Relaxed crystal structures

Cd3UO6 (P21/c), relaxed in r2SCAN:
{"group": "P2_1/c", "cell": {"a": 5.65, "b": 5.773, "c": 10.013, "beta": 123.8}, "sites": [["Cd", "2a", 0, 0, 0], ["Cd", "4e", 0.2451, 0.0437, 0.7454], ["U", "2d", 0.5, 0, 0.5], ["O", "4e", 0.1407, 0.0844, 0.2613], ["O", "4e", 0.2467, 0.6689, 0.0571], ["O", "4e", 0.4182, 0.1972, 0.0761]]}

Cd3V2O8 (P21), relaxed in r2SCAN:
{"group": "P2_1", "cell": {"a": 5.355, "b": 9.852, "c": 6.904, "beta": 91.11}, "sites": [["Cd", "2a", 0.2505, 0, -0.0167], ["Cd", "2a", 0.2393, 0.3536, 0.2491], ["Cd", "2a", 0.2315, 0.3505, 0.7329], ["V", "2a", 0.2572, 0.6792, 0.0221], ["V", "2a", 0.2738, 0.0326, 0.4896], ["O", "2a", 0.165, 0.506, 0.9854], ["O", "2a", 0.4175, 0.2159, 0.9797], ["O", "2a", 0.0235, 0.474, 0.4995], ["O", "2a", 0.2823, 0.2063, 0.4845], ["O", "2a", 0.1272, 0.7288, 0.2238], ["O", "2a", 0.1303, 0.7805, 0.8505], ["O", "2a", 0.41, 0.9747, 0.2807], ["O", "2a", 0.4342, 0.9843, 0.698]]}
